Relaxed structures: I-42d ZnSiAs2(100) on P4/nmm SnO(001)

1 cell of ZnSiAs2(100) on 4 of SnO(001), with [010] along [110]; the film is strained by −1.5% and −4.0% in the plane and +2.5% along its normal. The learned potential PET-MAD placed the film on the substrate, for up to three pairs of terminations. DFT then relaxed up to 6 Å on each side of the interface, with the rest of the substrate held and the rest of the film rigid, and the same atoms of each slab alone.

The interface (32 As, 40 O, 16 Si, 40 Sn and 16 Zn atoms), relaxed in r2SCAN+rVV10:
144
Lattice="3.7972 3.7972 0 -7.5945 7.5945 0 0 0 60.48" pbc="T T F"
Sn -0.005 1.901 7.164
Sn -3.802 5.698 7.164
Sn -0.005 5.698 7.164
Sn -3.802 9.496 7.164
O 1.893 1.902 8.327
O -0.006 3.801 8.326
O 3.792 3.801 8.326
O -1.905 5.699 8.327
O 1.892 5.699 8.327
O -3.803 7.598 8.326
O -0.006 7.598 8.326
O -1.905 9.496 8.327
Sn -1.903 3.801 9.479
Sn 1.894 3.801 9.479
Sn -5.7 7.598 9.479
Sn -1.903 7.598 9.479
Sn 0 1.899 12.07
Sn -3.797 5.696 12.07
Sn 0 5.696 12.07
Sn -3.797 9.493 12.07
O 0 0 13.222
O -1.899 1.899 13.222
O 1.899 1.899 13.222
O -3.797 3.797 13.222
O 0 3.797 13.222
O -5.696 5.696 13.222
O -1.899 5.696 13.222
O -3.797 7.594 13.222
Sn -1.899 3.797 14.374
Sn 1.899 3.797 14.374
Sn -5.696 7.594 14.374
Sn -1.899 7.594 14.374
Sn 0 1.899 16.841
Sn -3.797 5.696 16.841
Sn 0 5.696 16.841
Sn -3.797 9.493 16.841
O 0 0 17.992
O -1.899 1.899 17.992
O 1.899 1.899 17.992
O -3.797 3.797 17.992
O 0 3.797 17.992
O -5.696 5.696 17.992
O -1.899 5.696 17.992
O -3.797 7.594 17.992
Sn -1.899 3.797 19.144
Sn 1.899 3.797 19.144
Sn -5.696 7.594 19.144
Sn -1.899 7.594 19.144
Sn 0 1.899 21.612
Sn -3.797 5.696 21.612
Sn 0 5.696 21.612
Sn -3.797 9.493 21.612
O 0 0 22.763
O -1.899 1.899 22.763
O 1.899 1.899 22.763
O -3.797 3.797 22.763
O 0 3.797 22.763
O -5.696 5.696 22.763
O -1.899 5.696 22.763
O -3.797 7.594 22.763
Sn -1.899 3.797 23.915
Sn 1.899 3.797 23.915
Sn -5.696 7.594 23.915
Sn -1.899 7.594 23.915
Sn -3.742 5.479 26.352
Sn -0.089 2.075 26.648
Sn -0.15 5.69 26.618
Sn -3.746 9.745 26.788
O -2.119 6.354 27.311
O -5.489 5.673 27.449
O 1.74 2.322 27.749
O 1.817 5.507 27.679
O -0.462 3.916 27.836
O -3.618 3.834 27.857
O -7.424 7.706 28.077
O -3.884 8.346 28.423
Sn -1.879 7.848 28.723
Sn 1.951 3.956 29.071
Sn -2.007 3.486 29.186
Sn -5.781 8.314 29.321
As -1.471 5.885 30.39
As -5.241 5.966 30.61
Zn 0.728 6.04 31.541
Zn 1.689 2.067 31.642
Si -3.211 6.034 31.925
Si -3.423 9.716 31.967
As 0.884 4.042 33.026
As -2.983 4.056 33.153
As -6.792 7.884 33.181
As -3.033 7.858 33.32
Si -1.038 4.059 34.477
Si 2.716 4.157 34.537
Zn -1.055 7.819 34.665
Zn -4.956 7.86 34.726
As -1.094 2.22 35.913
As -1.113 5.862 36.014
As -4.862 9.885 36.016
As -4.894 5.939 36.131
Zn 0.8 2.18 37.449
Zn 0.811 5.957 37.447
Si -2.992 5.96 37.454
Si -2.996 9.77 37.455
As -2.992 7.865 38.802
As -2.949 4.1 38.883
As -6.834 7.832 38.884
As 0.803 4.068 38.967
Si -1.098 4.074 40.322
Si 2.704 4.062 40.321
Zn -4.884 7.855 40.314
Zn -1.099 7.876 40.316
As -1.093 2.169 41.669
As -1.138 5.934 41.751
As -4.893 5.967 41.834
As -4.848 9.796 41.75
Zn 0.8 2.18 43.183
Si -2.992 5.96 43.188
Zn 0.811 5.957 43.181
Si -2.996 9.77 43.189
As -2.992 7.865 44.536
As -2.949 4.1 44.618
As -6.834 7.832 44.618
As 0.803 4.068 44.701
Zn -4.884 7.855 46.048
Zn -1.099 7.876 46.05
Si -1.098 4.074 46.056
Si 2.704 4.062 46.055
As -1.093 2.169 47.403
As -1.138 5.934 47.485
As -4.848 9.796 47.485
As -4.893 5.967 47.568
Zn 0.826 6.061 48.835
Zn 0.809 2.094 48.924
Si -2.978 9.725 48.936
Si -3.031 5.954 48.965
As 0.905 4.144 50.186
As -2.874 4.097 50.407
As -6.88 7.738 50.397
As -2.955 7.846 50.388
Zn -0.946 6.805 51.506
Si -0.872 4.379 51.648
Zn -4.99 8.46 51.626
Si 2.61 4.242 51.778
As -0.59 2.463 53.142
As 1.975 2.488 53.301

The strained slab of I-42d ZnSiAs2(100) alone (32 As, 16 Si and 16 Zn atoms), relaxed in r2SCAN+rVV10:
64
Lattice="3.7972 3.7972 0 -7.5945 7.5945 0 0 0 38.4" pbc="T T F"
As -1.437 6.753 7.667
As -5.194 5.49 7.845
Si -3.174 6.097 9.207
Zn 0.175 6.084 9.329
Si -3.326 9.593 9.318
Zn 1.85 2.047 9.442
As 0.82 4.058 10.54
As -2.882 4.179 10.552
As -6.817 7.787 10.559
As -3.112 7.809 10.785
Si -1.059 4.073 11.998
Si 2.71 4.174 11.965
Zn -1.045 7.865 12.004
Zn -5.017 7.871 12.181
As -1.104 2.21 13.375
As -1.118 5.931 13.453
As -4.884 9.906 13.452
As -4.917 5.936 13.566
Zn 0.784 2.201 14.891
Si -3.007 5.981 14.896
Zn 0.796 5.977 14.889
Si -3.012 9.79 14.897
As -3.007 7.885 16.244
As -2.965 4.12 16.325
As -6.85 7.853 16.326
As 0.787 4.089 16.409
Si -1.113 4.094 17.764
Si 2.689 4.082 17.763
Zn -4.9 7.875 17.756
Zn -1.115 7.896 17.758
As -1.109 2.19 19.111
As -1.154 5.954 19.193
As -4.864 9.816 19.192
As -4.908 5.987 19.276
Zn 0.784 2.201 20.625
Si -3.007 5.981 20.63
Zn 0.796 5.977 20.623
Si -3.012 9.79 20.631
As -3.007 7.885 21.978
As -2.965 4.12 22.059
As 0.787 4.089 22.143
As -6.85 7.853 22.06
Si -1.113 4.094 23.498
Si 2.689 4.082 23.497
Zn -4.9 7.875 23.49
Zn -1.115 7.896 23.492
As -1.109 2.19 24.845
As -1.154 5.954 24.927
As -4.864 9.816 24.927
As -4.908 5.987 25.01
Zn 0.81 6.081 26.277
Zn 0.793 2.114 26.366
Si -3.047 5.974 26.408
Si -2.994 9.745 26.378
As 0.889 4.164 27.628
As -2.89 4.118 27.849
As -6.896 7.758 27.838
As -2.971 7.866 27.83
Zn -0.962 6.825 28.948
Si -0.888 4.399 29.09
Zn -5.006 8.48 29.068
Si 2.594 4.262 29.22
As -0.606 2.483 30.584
As 1.959 2.508 30.743
